Relaxed structures from a DFT study of O at the Σ13 (431)[-111] symmetric tilt grain boundary in bcc Mo

They can include metastable forms and reference structures, such as a clean host or a free molecule. Learned potentials proposed many of the starting structures, and made any amorphous part.

A periodic cell (Mo160O), relaxed in r2SCAN with the first 24 atoms held:
161
Lattice="10.9146 0 0 -4.5478 9.2756 0 0 0 25.2111" pbc="T T T"
Mo 1.447 1.663 0.618
Mo 4.175 1.663 0.618
Mo 6.904 1.663 0.618
Mo 9.633 1.663 0.618
Mo -2.049 4.208 0.898
Mo 0.68 4.208 0.898
Mo 3.409 4.208 0.898
Mo 6.138 4.208 0.898
Mo -2.865 6.838 1.715
Mo -0.137 6.838 1.715
Mo 2.592 6.838 1.715
Mo 5.321 6.838 1.715
Mo -0.591 2.2 23.496
Mo 2.138 2.2 23.496
Mo 4.866 2.2 23.496
Mo 7.595 2.2 23.496
Mo -4.323 8.845 24.313
Mo -1.594 8.845 24.313
Mo 1.135 8.845 24.313
Mo 3.864 8.845 24.313
Mo -0.827 6.301 24.593
Mo 1.902 6.301 24.593
Mo 4.63 6.301 24.593
Mo 7.359 6.301 24.593
Mo -3.894 9.237 2.326
Mo -1.166 9.237 2.324
Mo 1.564 9.236 2.322
Mo 4.292 9.236 2.326
Mo -0.271 2.506 2.939
Mo 2.456 2.506 2.938
Mo 5.186 2.506 2.938
Mo 7.914 2.506 2.939
Mo 1.599 4.963 3.449
Mo -1.132 4.962 3.45
Mo 4.327 4.963 3.45
Mo 7.055 4.962 3.45
Mo -2.06 7.459 4.154
Mo 0.669 7.46 4.152
Mo 3.4 7.46 4.153
Mo 6.128 7.459 4.155
Mo 1.571 0.685 4.766
Mo 4.301 0.687 4.764
Mo 7.03 0.686 4.765
Mo 9.76 0.687 4.764
Mo 0.647 3.188 5.37
Mo 3.376 3.188 5.37
Mo 6.104 3.19 5.37
Mo 8.833 3.188 5.371
Mo -0.234 5.668 5.961
Mo 2.495 5.67 5.963
Mo 5.223 5.67 5.967
Mo 7.949 5.669 5.966
Mo -3.897 8.176 6.627
Mo -1.17 8.175 6.624
Mo 1.565 8.173 6.618
Mo 4.296 8.172 6.622
Mo -0.231 1.387 7.221
Mo 2.494 1.391 7.217
Mo 5.225 1.386 7.213
Mo 7.957 1.387 7.212
Mo -1.163 3.888 7.828
Mo 1.57 3.886 7.826
Mo 4.298 3.889 7.83
Mo 7.023 3.89 7.829
Mo -2.079 6.38 8.435
Mo 0.658 6.377 8.436
Mo 3.388 6.379 8.445
Mo 6.108 6.378 8.456
Mo -3.004 8.88 9.135
Mo -0.279 8.87 9.089
Mo 2.48 8.875 9.094
Mo 5.191 8.885 9.13
Mo 3.412 2.072 9.643
Mo 6.144 2.087 9.626
Mo 8.869 2.073 9.647
Mo 0.683 2.072 9.651
Mo -0.235 4.609 10.272
Mo 2.504 4.598 10.295
Mo 5.205 4.603 10.313
Mo 7.936 4.614 10.291
Mo -1.27 7.008 10.884
Mo 1.48 7.003 10.873
Mo 4.203 7.023 10.9
Mo 6.922 7.021 10.904
Mo 5.212 0.289 11.503
Mo 7.937 0.376 11.63
Mo 2.465 0.36 11.663
Mo 10.658 0.39 11.667
Mo 4.44 2.78 12.041
Mo -1.029 2.929 11.986
Mo 1.708 2.901 11.999
Mo 7.16 2.894 11.981
Mo -3.306 7.63 13.227
Mo -0.593 7.56 13.198
Mo 2.187 7.665 13.187
Mo 4.894 7.666 13.23
Mo 2.944 5.141 13.42
Mo 0.22 5.074 13.493
Mo 5.669 5.108 13.453
Mo 8.378 5.072 13.464
Mo 4.719 0.459 14.169
Mo 0.965 2.494 14.337
Mo 9.195 2.454 14.336
Mo 6.505 2.569 14.351
Mo 3.633 2.709 14.379
Mo 2.08 0.101 14.89
Mo 7.529 0.067 14.954
Mo 10.247 0.064 14.956
Mo -1.601 6.768 15.53
Mo 1.122 6.789 15.51
Mo 3.888 6.804 15.544
Mo 6.616 6.8 15.547
O 0.902 9.08 15.98
Mo -0.733 4.332 16.067
Mo 7.47 4.34 16.071
Mo 1.969 4.394 16.093
Mo 4.745 4.38 16.098
Mo 5.623 1.838 16.747
Mo 0.213 1.828 16.779
Mo 8.408 1.829 16.792
Mo 2.908 1.852 16.763
Mo -0.705 8.614 17.328
Mo -3.393 8.598 17.375
Mo 4.793 8.593 17.399
Mo 2.149 8.559 17.5
Mo -2.492 6.094 17.987
Mo 0.228 6.105 17.992
Mo 2.966 6.096 17.994
Mo 5.698 6.097 17.993
Mo -1.613 3.606 18.58
Mo 1.113 3.606 18.581
Mo 3.846 3.602 18.58
Mo 6.571 3.602 18.576
Mo 2.057 1.087 19.24
Mo 4.785 1.089 19.248
Mo 7.513 1.092 19.252
Mo 10.247 1.083 19.254
Mo -1.609 7.88 19.826
Mo 1.111 7.871 19.843
Mo 6.583 7.873 19.841
Mo 3.873 7.862 19.878
Mo -0.694 5.369 20.442
Mo 2.037 5.366 20.445
Mo 4.771 5.364 20.445
Mo 7.499 5.37 20.443
Mo 0.226 2.859 21.055
Mo 2.952 2.857 21.051
Mo 5.681 2.859 21.057
Mo 8.41 2.864 21.061
Mo 1.159 0.347 21.756
Mo 9.343 0.349 21.762
Mo 3.882 0.352 21.756
Mo 6.612 0.351 21.762
Mo -2.535 7.167 22.274
Mo 0.186 7.166 22.273
Mo 2.918 7.164 22.276
Mo 5.657 7.164 22.283
Mo -1.618 4.61 22.884
Mo 1.11 4.609 22.886
Mo 3.838 4.609 22.885
Mo 6.567 4.612 22.887

A periodic cell (Mo160O), relaxed in r2SCAN with the first 24 atoms held:
161
Lattice="10.9146 0 0 -4.5478 9.2756 0 0 0 25.2111" pbc="T T T"
Mo 1.447 1.663 0.618
Mo 4.175 1.663 0.618
Mo 6.904 1.663 0.618
Mo 9.633 1.663 0.618
Mo -2.049 4.208 0.898
Mo 0.68 4.208 0.898
Mo 3.409 4.208 0.898
Mo 6.138 4.208 0.898
Mo -2.865 6.838 1.715
Mo -0.137 6.838 1.715
Mo 2.592 6.838 1.715
Mo 5.321 6.838 1.715
Mo -0.591 2.2 23.496
Mo 2.138 2.2 23.496
Mo 4.866 2.2 23.496
Mo 7.595 2.2 23.496
Mo -4.323 8.845 24.313
Mo -1.594 8.845 24.313
Mo 1.135 8.845 24.313
Mo 3.864 8.845 24.313
Mo -0.827 6.301 24.593
Mo 1.902 6.301 24.593
Mo 4.63 6.301 24.593
Mo 7.359 6.301 24.593
Mo -3.892 9.239 2.324
Mo -1.163 9.241 2.325
Mo 1.566 9.24 2.323
Mo 4.294 9.239 2.325
Mo -0.266 2.513 2.938
Mo 2.463 2.512 2.938
Mo 5.191 2.514 2.937
Mo 7.919 2.512 2.939
Mo -1.125 4.97 3.452
Mo 1.605 4.971 3.451
Mo 4.332 4.97 3.452
Mo 7.062 4.97 3.451
Mo -2.054 7.471 4.155
Mo 0.678 7.47 4.153
Mo 3.404 7.473 4.157
Mo 6.134 7.47 4.152
Mo 1.58 0.7 4.766
Mo 4.311 0.698 4.766
Mo 7.037 0.701 4.768
Mo 9.767 0.7 4.765
Mo 0.657 3.201 5.367
Mo 3.386 3.202 5.369
Mo 6.114 3.201 5.371
Mo 8.843 3.202 5.368
Mo -0.224 5.685 5.962
Mo 2.504 5.683 5.965
Mo 5.233 5.685 5.963
Mo 7.962 5.684 5.964
Mo -3.886 8.192 6.624
Mo -1.15 8.192 6.616
Mo 1.571 8.192 6.631
Mo 4.299 8.192 6.623
Mo -0.22 1.405 7.217
Mo 2.513 1.407 7.214
Mo 5.238 1.406 7.222
Mo 7.964 1.404 7.219
Mo -1.143 3.908 7.822
Mo 1.582 3.915 7.823
Mo 4.31 3.909 7.824
Mo 7.038 3.908 7.825
Mo -2.049 6.403 8.44
Mo 0.674 6.412 8.436
Mo 3.398 6.405 8.441
Mo 6.128 6.406 8.441
Mo -2.959 8.894 9.091
Mo -0.254 8.911 9.136
Mo 2.468 8.906 9.138
Mo 5.195 8.907 9.129
Mo 0.708 2.094 9.637
Mo 6.152 2.102 9.65
Mo 8.881 2.103 9.647
Mo 3.429 2.094 9.653
Mo -0.228 4.634 10.305
Mo 2.503 4.635 10.279
Mo 5.236 4.635 10.277
Mo 7.974 4.64 10.278
Mo 1.478 7.037 10.891
Mo 4.204 7.025 10.891
Mo 6.939 7.039 10.887
Mo -1.251 7.058 10.889
Mo -0.142 0.353 11.513
Mo 2.466 0.386 11.67
Mo 5.224 0.4 11.67
Mo 7.871 0.4 11.671
Mo 1.722 2.935 12.001
Mo 4.44 2.944 11.989
Mo -0.984 2.954 11.972
Mo 7.164 2.96 11.996
O 9.492 0.568 13.109
Mo -3.271 7.603 13.231
Mo -0.555 7.609 13.222
Mo 2.143 7.607 13.238
Mo 4.866 7.674 13.222
Mo 0.199 5.058 13.503
Mo 2.962 5.094 13.474
Mo 5.67 5.086 13.475
Mo 8.397 5.065 13.505
Mo 3.765 2.449 14.336
Mo 6.47 2.45 14.339
Mo 1.055 2.489 14.364
Mo 9.196 2.484 14.367
Mo 2.055 0.045 14.947
Mo 4.776 0.036 14.944
Mo 7.468 0.036 15.001
Mo 10.289 0.046 15.027
Mo 3.89 6.771 15.548
Mo 6.605 6.77 15.543
Mo -1.572 6.764 15.556
Mo 1.156 6.755 15.552
Mo -0.719 4.314 16.075
Mo 2.019 4.312 16.065
Mo 4.741 4.315 16.062
Mo 7.468 4.316 16.073
Mo 0.22 1.817 16.798
Mo 2.951 1.802 16.785
Mo 5.669 1.816 16.784
Mo 8.398 1.807 16.789
Mo -3.406 8.573 17.403
Mo -0.683 8.576 17.389
Mo 2.04 8.577 17.382
Mo 4.779 8.576 17.393
Mo -2.495 6.074 17.986
Mo 0.238 6.072 17.989
Mo 2.966 6.074 17.99
Mo 5.692 6.075 17.987
Mo -1.614 3.587 18.586
Mo 1.12 3.588 18.585
Mo 3.845 3.588 18.58
Mo 6.571 3.588 18.583
Mo 2.055 1.071 19.257
Mo 4.78 1.07 19.252
Mo 7.508 1.07 19.254
Mo 10.238 1.073 19.255
Mo -1.614 7.857 19.844
Mo 1.111 7.857 19.843
Mo 3.838 7.857 19.845
Mo 6.571 7.856 19.842
Mo -0.695 5.353 20.442
Mo 2.035 5.353 20.442
Mo 4.763 5.355 20.444
Mo 7.49 5.354 20.443
Mo 0.222 2.85 21.061
Mo 8.406 2.85 21.06
Mo 2.951 2.85 21.059
Mo 5.678 2.85 21.056
Mo 1.152 0.343 21.76
Mo 3.881 0.342 21.762
Mo 6.608 0.344 21.76
Mo 9.338 0.342 21.761
Mo -2.539 7.159 22.271
Mo 0.191 7.159 22.271
Mo 2.919 7.16 22.272
Mo 5.647 7.16 22.274
Mo -1.62 4.608 22.887
Mo 1.11 4.608 22.886
Mo 3.838 4.608 22.885
Mo 6.567 4.608 22.886

A periodic cell (Mo160O), relaxed in r2SCAN with the first 24 atoms held:
161
Lattice="10.9146 0 0 -4.5478 9.2756 0 0 0 25.2111" pbc="T T T"
Mo 1.447 1.663 0.618
Mo 4.175 1.663 0.618
Mo 6.904 1.663 0.618
Mo 9.633 1.663 0.618
Mo -2.049 4.208 0.898
Mo 0.68 4.208 0.898
Mo 3.409 4.208 0.898
Mo 6.138 4.208 0.898
Mo -2.865 6.838 1.715
Mo -0.137 6.838 1.715
Mo 2.592 6.838 1.715
Mo 5.321 6.838 1.715
Mo -0.591 2.2 23.496
Mo 2.138 2.2 23.496
Mo 4.866 2.2 23.496
Mo 7.595 2.2 23.496
Mo -4.323 8.845 24.313
Mo -1.594 8.845 24.313
Mo 1.135 8.845 24.313
Mo 3.864 8.845 24.313
Mo -0.827 6.301 24.593
Mo 1.902 6.301 24.593
Mo 4.63 6.301 24.593
Mo 7.359 6.301 24.593
Mo -3.895 9.245 2.326
Mo -1.166 9.245 2.326
Mo 1.562 9.245 2.325
Mo 4.291 9.245 2.326
Mo -0.267 2.521 2.939
Mo 2.462 2.521 2.937
Mo 5.19 2.521 2.939
Mo 7.92 2.521 2.939
Mo -1.125 4.981 3.452
Mo 1.605 4.98 3.45
Mo 4.333 4.98 3.451
Mo 7.062 4.98 3.45
Mo -2.057 7.485 4.156
Mo 0.672 7.485 4.152
Mo 3.402 7.486 4.151
Mo 6.131 7.485 4.154
Mo 1.579 0.716 4.768
Mo 4.306 0.716 4.768
Mo 7.035 0.714 4.77
Mo 9.765 0.714 4.769
Mo 0.653 3.217 5.366
Mo 3.385 3.217 5.369
Mo 6.116 3.217 5.368
Mo 8.84 3.219 5.369
Mo -0.226 5.705 5.96
Mo 2.505 5.708 5.959
Mo 5.236 5.706 5.958
Mo 7.963 5.705 5.961
Mo -3.889 8.222 6.63
Mo -1.163 8.221 6.628
Mo 1.567 8.222 6.625
Mo 4.301 8.222 6.626
Mo -0.221 1.432 7.222
Mo 2.505 1.433 7.226
Mo 5.233 1.431 7.226
Mo 7.966 1.43 7.224
Mo -1.148 3.935 7.833
Mo 1.591 3.935 7.82
Mo 4.322 3.93 7.81
Mo 7.043 3.933 7.826
Mo 0.667 6.442 8.425
Mo 6.134 6.437 8.429
Mo -2.065 6.45 8.431
Mo 3.402 6.452 8.416
Mo -2.992 8.948 9.149
Mo -0.265 8.948 9.138
Mo 2.463 8.946 9.136
Mo 5.202 8.944 9.146
Mo 0.703 2.128 9.665
Mo 3.418 2.129 9.67
Mo 6.155 2.122 9.657
Mo 8.883 2.112 9.662
Mo -0.267 4.67 10.214
Mo 2.556 4.677 10.185
Mo 5.236 4.679 10.269
Mo 7.955 4.67 10.274
Mo -1.262 7.084 10.877
Mo 1.463 7.114 10.851
Mo 4.236 7.122 10.853
Mo 6.945 7.082 10.881
Mo 2.482 0.44 11.732
Mo 5.207 0.417 11.698
Mo 7.927 0.411 11.702
Mo 10.69 0.448 11.731
Mo -1.043 2.963 11.978
Mo 1.679 3.029 11.994
Mo 4.457 2.958 11.985
Mo 7.172 2.962 11.994
O 1.759 5.197 12.1
Mo -3.286 7.589 13.227
Mo -0.564 7.605 13.22
Mo 2.204 7.604 13.246
Mo 4.91 7.578 13.216
Mo 0.142 5.048 13.537
Mo 5.653 5.032 13.535
Mo 8.411 5.046 13.532
Mo 3.044 4.999 13.697
Mo 1.023 2.39 14.327
Mo 3.759 2.406 14.33
Mo 6.483 2.425 14.329
Mo 9.211 2.402 14.325
Mo 2.056 0.002 14.941
Mo 4.794 0.008 14.938
Mo 7.509 0 14.916
Mo 10.237 0 14.938
Mo -1.575 6.744 15.565
Mo 1.153 6.745 15.567
Mo 3.896 6.734 15.576
Mo 6.616 6.735 15.561
Mo -0.715 4.274 16.072
Mo 2.012 4.274 16.082
Mo 4.773 4.261 16.122
Mo 7.478 4.278 16.075
Mo 0.215 1.77 16.773
Mo 2.946 1.77 16.774
Mo 5.683 1.769 16.775
Mo 8.406 1.777 16.78
Mo -3.417 8.55 17.39
Mo 2.044 8.548 17.392
Mo -0.689 8.55 17.39
Mo 4.77 8.556 17.392
Mo -2.491 6.046 17.992
Mo 0.236 6.045 17.994
Mo 2.966 6.046 17.997
Mo 5.699 6.047 17.999
Mo -1.61 3.557 18.58
Mo 1.117 3.557 18.588
Mo 3.848 3.557 18.587
Mo 6.583 3.558 18.595
Mo 10.237 1.047 19.25
Mo 2.052 1.049 19.251
Mo 4.782 1.048 19.25
Mo 7.509 1.05 19.253
Mo -1.615 7.84 19.841
Mo 1.113 7.84 19.844
Mo 3.842 7.84 19.845
Mo 6.572 7.84 19.843
Mo -0.693 5.339 20.444
Mo 2.036 5.338 20.446
Mo 4.764 5.337 20.446
Mo 7.496 5.336 20.445
Mo 0.224 2.837 21.054
Mo 2.953 2.834 21.059
Mo 5.68 2.835 21.058
Mo 8.412 2.834 21.059
Mo 1.151 0.332 21.76
Mo 3.88 0.332 21.761
Mo 6.609 0.332 21.761
Mo 9.339 0.333 21.762
Mo 0.189 7.15 22.272
Mo -2.539 7.151 22.274
Mo 2.918 7.15 22.272
Mo 5.648 7.15 22.273
Mo -1.616 4.603 22.889
Mo 1.112 4.601 22.887
Mo 3.84 4.602 22.887
Mo 6.569 4.603 22.887

A periodic cell (Mo160O), relaxed in r2SCAN with the first 24 atoms held:
161
Lattice="10.9146 0 0 -4.5478 9.2756 0 0 0 25.2111" pbc="T T T"
Mo 1.447 1.663 0.618
Mo 4.175 1.663 0.618
Mo 6.904 1.663 0.618
Mo 9.633 1.663 0.618
Mo -2.049 4.208 0.898
Mo 0.68 4.208 0.898
Mo 3.409 4.208 0.898
Mo 6.138 4.208 0.898
Mo -2.865 6.838 1.715
Mo -0.137 6.838 1.715
Mo 2.592 6.838 1.715
Mo 5.321 6.838 1.715
Mo -0.591 2.2 23.496
Mo 2.138 2.2 23.496
Mo 4.866 2.2 23.496
Mo 7.595 2.2 23.496
Mo -4.323 8.845 24.313
Mo -1.594 8.845 24.313
Mo 1.135 8.845 24.313
Mo 3.864 8.845 24.313
Mo -0.827 6.301 24.593
Mo 1.902 6.301 24.593
Mo 4.63 6.301 24.593
Mo 7.359 6.301 24.593
Mo -3.892 9.239 2.324
Mo -1.164 9.239 2.324
Mo 1.563 9.239 2.323
Mo 4.292 9.239 2.324
Mo -0.268 2.51 2.938
Mo 2.461 2.51 2.938
Mo 5.188 2.511 2.938
Mo 7.917 2.51 2.938
Mo 1.601 4.967 3.449
Mo 4.331 4.968 3.449
Mo 7.06 4.968 3.45
Mo -1.127 4.967 3.451
Mo -2.055 7.467 4.154
Mo 0.673 7.467 4.155
Mo 3.4 7.468 4.153
Mo 6.131 7.467 4.153
Mo 1.576 0.694 4.766
Mo 4.306 0.694 4.765
Mo 7.034 0.696 4.765
Mo 9.763 0.694 4.764
Mo 0.652 3.197 5.367
Mo 3.38 3.196 5.368
Mo 6.109 3.198 5.367
Mo 8.84 3.197 5.367
Mo -0.229 5.679 5.963
Mo 2.499 5.678 5.961
Mo 5.23 5.68 5.961
Mo 7.959 5.68 5.964
Mo -3.887 8.185 6.622
Mo -1.159 8.186 6.623
Mo 1.563 8.186 6.626
Mo 4.292 8.188 6.621
Mo -0.226 1.398 7.217
Mo 2.506 1.397 7.215
Mo 5.232 1.398 7.216
Mo 7.956 1.4 7.211
Mo -1.149 3.899 7.827
Mo 1.576 3.902 7.824
Mo 4.306 3.901 7.82
Mo 7.037 3.9 7.822
Mo -2.058 6.396 8.445
Mo 0.665 6.399 8.442
Mo 3.392 6.396 8.433
Mo 6.126 6.395 8.437
Mo -2.977 8.893 9.112
Mo -0.261 8.901 9.136
Mo 2.458 8.897 9.131
Mo 5.195 8.881 9.101
Mo 0.699 2.083 9.65
Mo 3.427 2.087 9.644
Mo 6.145 2.096 9.641
Mo 8.881 2.085 9.647
Mo -0.241 4.62 10.295
Mo 2.512 4.636 10.266
Mo 5.241 4.632 10.273
Mo 7.967 4.626 10.285
Mo -1.246 7.039 10.896
Mo 1.476 7.025 10.891
Mo 4.208 7.028 10.883
Mo 6.943 7.037 10.886
Mo 10.675 0.313 11.543
Mo 7.883 0.321 11.593
Mo 2.497 0.397 11.672
Mo 5.192 0.392 11.683
Mo -1.064 2.88 11.963
Mo 4.456 2.948 11.99
Mo 7.179 2.909 11.992
Mo 1.765 2.975 11.968
Mo -3.254 7.643 13.222
Mo -0.531 7.622 13.222
Mo 2.196 7.625 13.219
Mo 4.916 7.603 13.212
O -0.451 1.403 13.377
Mo 0.234 5.088 13.47
Mo 2.949 5.076 13.502
Mo 5.691 5.085 13.483
Mo 8.415 5.089 13.474
Mo 1.086 2.454 14.329
Mo 3.764 2.458 14.341
Mo 6.492 2.476 14.355
Mo 9.134 2.571 14.439
Mo 4.813 0.044 14.942
Mo 7.531 0.05 14.942
Mo 2.13 0.018 14.971
Mo 10.278 0.036 14.951
Mo -1.554 6.762 15.549
Mo 3.901 6.776 15.548
Mo 6.624 6.778 15.548
Mo 1.171 6.769 15.553
Mo -0.707 4.314 16.071
Mo 2.029 4.318 16.071
Mo 4.75 4.324 16.075
Mo 7.451 4.346 16.101
Mo 0.228 1.813 16.794
Mo 2.957 1.814 16.781
Mo 5.68 1.811 16.785
Mo 8.403 1.805 16.806
Mo -3.405 8.579 17.391
Mo -0.671 8.577 17.394
Mo 2.051 8.58 17.386
Mo 4.78 8.575 17.389
Mo -2.487 6.079 17.987
Mo 0.243 6.08 17.992
Mo 2.967 6.079 17.99
Mo 5.689 6.087 17.998
Mo -1.61 3.593 18.59
Mo 1.121 3.59 18.586
Mo 3.849 3.59 18.584
Mo 6.573 3.594 18.59
Mo 2.057 1.073 19.251
Mo 4.783 1.073 19.252
Mo 7.51 1.074 19.257
Mo 10.242 1.073 19.257
Mo -1.613 7.863 19.843
Mo 1.117 7.86 19.842
Mo 3.842 7.864 19.843
Mo 6.574 7.86 19.842
Mo -0.692 5.358 20.445
Mo 2.038 5.357 20.443
Mo 4.764 5.359 20.445
Mo 7.493 5.359 20.445
Mo 0.224 2.852 21.06
Mo 2.951 2.851 21.058
Mo 5.681 2.852 21.06
Mo 8.41 2.852 21.06
Mo 1.154 0.345 21.761
Mo 3.882 0.343 21.759
Mo 6.61 0.345 21.761
Mo 9.34 0.344 21.761
Mo -2.538 7.161 22.275
Mo 0.189 7.16 22.273
Mo 2.917 7.16 22.273
Mo 5.648 7.162 22.273
Mo -1.619 4.608 22.886
Mo 1.11 4.608 22.888
Mo 3.839 4.609 22.887
Mo 6.567 4.609 22.886

A slab (Mo160O), relaxed in r2SCAN with the first 24 atoms held:
161
Lattice="10.9146 0 0 -4.5478 9.2756 0 0 0 36.94" pbc="T T F"
Mo -0.585 2.224 16.757
Mo 2.144 2.224 16.757
Mo 4.873 2.224 16.757
Mo 7.601 2.224 16.757
Mo -4.319 8.871 17.565
Mo -1.59 8.871 17.565
Mo 1.139 8.871 17.565
Mo 3.868 8.871 17.565
Mo -0.819 6.332 17.856
Mo 1.911 6.332 17.856
Mo 4.639 6.332 17.856
Mo 7.368 6.332 17.856
Mo 1.452 1.682 19.084
Mo 4.18 1.682 19.084
Mo 6.909 1.682 19.084
Mo 9.638 1.682 19.084
Mo -2.052 4.222 19.363
Mo 0.677 4.222 19.363
Mo 3.405 4.222 19.363
Mo 6.134 4.222 19.363
Mo -2.862 6.845 20.187
Mo -0.134 6.845 20.187
Mo 2.595 6.845 20.187
Mo 5.324 6.845 20.187
Mo -3.42 7.45 6.494
Mo -0.691 7.45 6.494
Mo 2.038 7.45 6.494
Mo 4.766 7.45 6.494
Mo 0.182 5.031 7.017
Mo 2.91 5.031 7.017
Mo 5.639 5.031 7.017
Mo 8.368 5.031 7.017
Mo 1.143 2.529 7.617
Mo 3.872 2.529 7.617
Mo 6.601 2.529 7.617
Mo 9.329 2.529 7.617
Mo 2.035 0.054 8.109
Mo 4.764 0.054 8.109
Mo 7.493 0.054 8.109
Mo 10.221 0.054 8.109
Mo -1.565 6.815 8.769
Mo 1.163 6.815 8.769
Mo 3.892 6.815 8.769
Mo 6.621 6.815 8.769
Mo -0.678 4.313 9.371
Mo 2.05 4.313 9.372
Mo 4.779 4.313 9.371
Mo 7.508 4.313 9.372
Mo 0.265 1.814 9.998
Mo 2.994 1.814 9.998
Mo 5.722 1.814 9.998
Mo 8.451 1.814 9.998
Mo -3.393 8.611 10.601
Mo -0.665 8.611 10.601
Mo 2.064 8.611 10.601
Mo 4.793 8.611 10.602
Mo -2.491 6.099 11.256
Mo 0.238 6.099 11.256
Mo 2.967 6.099 11.256
Mo 5.695 6.099 11.256
Mo -1.596 3.589 11.849
Mo 1.132 3.589 11.849
Mo 3.861 3.589 11.849
Mo 6.59 3.589 11.849
Mo 2.064 1.084 12.498
Mo 4.793 1.084 12.498
Mo 7.522 1.084 12.498
Mo 10.25 1.084 12.498
Mo -1.612 7.887 13.09
Mo 1.116 7.887 13.09
Mo 3.845 7.887 13.09
Mo 6.574 7.887 13.09
Mo -0.673 5.38 13.701
Mo 2.055 5.38 13.7
Mo 4.784 5.38 13.701
Mo 7.513 5.38 13.701
Mo 0.237 2.874 14.312
Mo 2.966 2.875 14.312
Mo 5.695 2.874 14.311
Mo 8.423 2.874 14.312
Mo 1.165 0.37 15.008
Mo 3.893 0.37 15.008
Mo 6.622 0.369 15.008
Mo 9.35 0.369 15.008
Mo -2.529 7.183 15.521
Mo 0.2 7.183 15.521
Mo 2.929 7.183 15.522
Mo 5.657 7.183 15.521
Mo -1.608 4.632 16.148
Mo 1.12 4.632 16.149
Mo 3.849 4.632 16.149
Mo 6.578 4.632 16.148
Mo -3.888 9.254 20.791
Mo -1.162 9.256 20.793
Mo 1.565 9.256 20.794
Mo 4.296 9.256 20.796
Mo -0.265 2.532 21.416
Mo 2.463 2.532 21.416
Mo 5.191 2.532 21.416
Mo 7.919 2.532 21.415
Mo -1.119 4.991 21.93
Mo 1.61 4.99 21.93
Mo 4.338 4.991 21.933
Mo 7.067 4.99 21.932
Mo -2.047 7.495 22.627
Mo 0.68 7.495 22.629
Mo 3.408 7.493 22.627
Mo 6.139 7.495 22.628
Mo 1.585 0.727 23.238
Mo 4.314 0.726 23.24
Mo 7.042 0.725 23.237
Mo 9.769 0.722 23.23
Mo 0.648 3.23 23.848
Mo 6.104 3.23 23.849
Mo 8.834 3.229 23.849
Mo 3.376 3.233 23.85
Mo -0.226 5.702 24.44
Mo 2.504 5.703 24.443
Mo 5.232 5.701 24.441
Mo 7.958 5.702 24.44
Mo -3.883 8.209 25.088
Mo -1.159 8.208 25.091
Mo 1.572 8.209 25.088
Mo 4.304 8.208 25.09
Mo -0.227 1.444 25.692
Mo 2.501 1.443 25.685
Mo 5.223 1.443 25.687
Mo 7.954 1.444 25.684
Mo -1.146 3.96 26.333
Mo 1.59 3.956 26.339
Mo 4.321 3.95 26.342
Mo 7.046 3.956 26.339
Mo -2.023 6.436 26.945
Mo 0.7 6.434 26.939
Mo 3.434 6.436 26.936
Mo 6.163 6.439 26.943
Mo -2.968 8.933 27.577
Mo -0.237 8.936 27.564
Mo 2.487 8.929 27.562
Mo 5.207 8.927 27.567
Mo 0.643 2.149 28.129
Mo 3.391 2.158 28.188
Mo 6.144 2.156 28.169
Mo 8.865 2.158 28.17
Mo -0.25 4.643 28.827
Mo 2.447 4.651 28.796
Mo 5.194 4.66 28.842
Mo 7.915 4.667 28.83
Mo -1.143 7.135 29.316
Mo 1.576 7.137 29.311
Mo 4.305 7.139 29.317
Mo 7.026 7.146 29.317
Mo 2.439 0.381 29.881
Mo 5.189 0.368 29.911
Mo 7.893 0.37 29.923
Mo 10.63 0.417 29.913
Mo 7.019 2.791 30.449
Mo -1.125 2.805 30.467
Mo 1.547 2.829 30.567
Mo 4.326 2.8 30.55
O 2.93 3.148 31.844
